Relaxed point defects in HgZn3Se4 (Pmn21)

Each is one defect in a periodic cell, named by the atoms that it adds and removes. Nearby atoms may have rearranged, and its site needn't be the most stable one. Unless it was free, the lattice is the bulk crystal's, which may come from another functional.

Au in place of one Hg atom (AuHg5Se24Zn18, charge -1), relaxed in r2SCAN+rVV10:
48
Lattice="0 7.0309 -6.6899 8.1273 0 -6.6899 -8.1273 -7.0309 -6.6899" pbc="T T T"
Se -0.014 1.131 -17.433
Zn 0.006 -1.183 -16.751
Zn 1.984 2.352 -16.786
Se 0.019 -1.365 -14.306
Se 2.137 2.39 -14.328
Se -4.054 -1.145 -14.087
Zn -2.031 -2.413 -13.457
Zn 2.064 -2.431 -13.457
Zn 6.158 4.681 -13.454
Hg -0.036 1.136 -13.41
Zn -4.123 1.218 -13.437
Zn 4.056 1.213 -13.411
Au -0.034 -5.863 -13.289
Se -4.064 -5.668 -10.992
Se -6.221 -2.403 -11
Se -1.915 -2.393 -10.992
Se 1.925 -2.403 -10.993
Se 4.067 1.348 -10.971
Se -4.068 1.362 -10.978
Se 1.926 4.643 -10.981
Se 6.227 4.637 -10.995
Se -0.002 1.133 -10.746
Zn -6.099 -4.653 -10.054
Zn -2.008 -4.668 -10.095
Zn 0.003 -1.217 -10.077
Hg -4.076 -1.146 -10.073
Zn -2.026 2.383 -10.091
Zn 2.026 2.379 -10.088
Zn 6.099 2.386 -10.056
Hg 4.062 -1.148 -10.033
Hg 4.092 5.907 -10.047
Se -6.051 -4.683 -7.633
Se -2.179 -4.641 -7.639
Se 0.013 -1.347 -7.629
Se -2.159 2.396 -7.642
Se 2.147 2.379 -7.648
Se 6.025 2.366 -7.635
Se 0.019 5.747 -7.616
Se -4.06 -1.135 -7.408
Se 4.084 -1.149 -7.388
Zn -2.033 -2.373 -6.762
Zn 4.105 1.226 -6.759
Zn 2.017 4.667 -6.775
Zn 2.058 -2.372 -6.737
Hg -0.01 1.166 -6.674
Se -1.907 -2.385 -4.309
Se -0.006 1.132 -4.049
Zn 0.006 -1.212 -3.339

Au in place of one Hg atom (AuHg11Se48Zn36, atomic moments summing to 0.7 μB), relaxed in r2SCAN+rVV10:
96
Lattice="8.1273 7.0309 -6.6899 -8.1273 7.0309 -6.6899 0 14.0618 6.6899" pbc="T T T"
Se -1.904 11.669 -10.978
Se 1.929 11.663 -10.974
Se -0.001 15.188 -10.759
Zn 0.017 12.868 -10.062
Zn 0.012 19.872 -10.063
Se -6.085 9.396 -7.621
Se -2.187 9.428 -7.63
Se 2.178 9.433 -7.624
Se 6.079 9.436 -7.619
Se 0 12.708 -7.613
Se -2.148 16.461 -7.624
Se 2.135 16.466 -7.626
Se 0.005 19.757 -7.618
Se -4.076 12.913 -7.374
Se 4.069 12.931 -7.372
Zn -4.127 8.234 -6.707
Hg -0.007 8.196 -6.684
Zn 4.131 8.259 -6.712
Zn -6.11 11.669 -6.733
Zn -2.038 11.695 -6.722
Zn 2.044 11.701 -6.721
Zn 6.102 11.693 -6.727
Hg -0.009 15.206 -6.673
Zn -4.077 15.277 -6.713
Zn 4.063 15.29 -6.717
Zn -2.028 18.726 -6.726
Zn 2.042 18.729 -6.728
Hg -0.011 22.249 -6.673
Se -1.91 4.636 -4.288
Se 1.937 4.627 -4.281
Se -4.077 8.374 -4.27
Se 4.082 8.378 -4.271
Se -6.2 11.652 -4.287
Se -1.915 11.664 -4.283
Se 1.937 11.663 -4.279
Se 6.215 11.658 -4.284
Se -4.059 15.399 -4.271
Se 4.076 15.409 -4.272
Se -1.908 18.696 -4.283
Se 1.936 18.695 -4.283
Se -4.067 22.437 -4.268
Se 4.081 22.439 -4.266
Se 0.004 8.177 -4.042
Se 0.01 15.2 -4.028
Se 0.006 22.24 -4.02
Zn 0.016 5.819 -3.378
Zn -6.134 9.388 -3.382
Zn -2.033 9.404 -3.388
Zn 2.041 9.402 -3.381
Zn 6.138 9.392 -3.38
Zn 0.015 12.845 -3.373
Zn -6.095 16.431 -3.371
Zn -2.019 16.433 -3.391
Zn 2.039 16.433 -3.38
Zn 6.113 16.44 -3.374
Zn 0.017 19.88 -3.375
Zn -2.028 23.474 -3.395
Zn 2.042 23.47 -3.385
Hg -4.057 5.886 -3.328
Hg 4.082 5.895 -3.333
Hg -4.065 12.915 -3.322
Hg 4.082 12.923 -3.322
Hg -4.057 19.946 -3.328
Hg 4.079 19.95 -3.325
Se 0.003 5.708 -0.933
Se -2.141 9.441 -0.944
Se 2.138 9.439 -0.941
Se 0.012 12.727 -0.933
Se -5.982 16.461 -0.931
Se -2.136 16.474 -0.946
Se 2.142 16.479 -0.938
Se 5.991 16.493 -0.931
Se 0.012 19.769 -0.93
Se -4.054 12.93 -0.678
Se 4.075 12.94 -0.679
Se -4.067 19.95 -0.684
Se 4.09 19.968 -0.681
Hg -0.007 8.185 0.026
Zn -2.021 11.702 -0.035
Zn 2.048 11.703 -0.038
Hg -0.002 15.214 0.017
Zn -4.057 15.288 -0.025
Zn 4.067 15.299 -0.028
Zn -6.115 18.732 -0.044
Zn -2.025 18.734 -0.039
Zn 2.054 18.741 -0.035
Zn 6.151 18.774 -0.046
Au -0.018 1.16 0.064
Se -1.906 11.666 2.407
Se 1.933 11.658 2.404
Se 0.006 8.168 2.666
Se 0 15.187 2.652
Zn -2.007 16.439 3.322
Zn 2.012 16.422 3.317
Zn 0.019 12.835 3.352
Se 0.033 12.8 5.773
